Relaxed crystal structures

Ti2Ta5 (I4/mmm), relaxed in r2SCAN:
{"group": "I4/mmm", "cell": {"a": 3.307, "c": 22.938}, "sites": [["Ti", "4e", 0, 0, 0.2865], ["Ta", "2a", 0, 0, 0], ["Ta", "4e", 0, 0, 0.1428], ["Ta", "4e", 0, 0, 0.4277]]}

Ti2Ta5 (C2/m), relaxed in r2SCAN:
{"group": "C2/m", "cell": {"a": 9.833, "b": 4.656, "c": 5.473, "beta": 95.36}, "sites": [["Ta", "2a", 0, 0, 0], ["Ta", "4i", 0.8598, 0, 0.4258], ["Ta", "4i", 0.7164, 0, 0.8549], ["Ti", "4i", 0.572, 0, 0.2837]]}

Ti2Nb5 (I4/mmm), relaxed in r2SCAN:
{"group": "I4/mmm", "cell": {"a": 3.3, "c": 22.969}, "sites": [["Ti", "4e", 0, 0, 0.2868], ["Nb", "2a", 0, 0, 0], ["Nb", "4e", 0, 0, 0.1426], ["Nb", "4e", 0, 0, 0.4275]]}

Ti2Nb5 (C2/m), relaxed in r2SCAN:
{"group": "C2/m", "cell": {"a": 9.666, "b": 4.731, "c": 5.457, "beta": 95.43}, "sites": [["Nb", "2a", 0, 0, 0], ["Nb", "4i", 0.8631, 0, 0.4239], ["Nb", "4i", 0.7207, 0, 0.8467], ["Ti", "4i", 0.5727, 0, 0.2799]]}
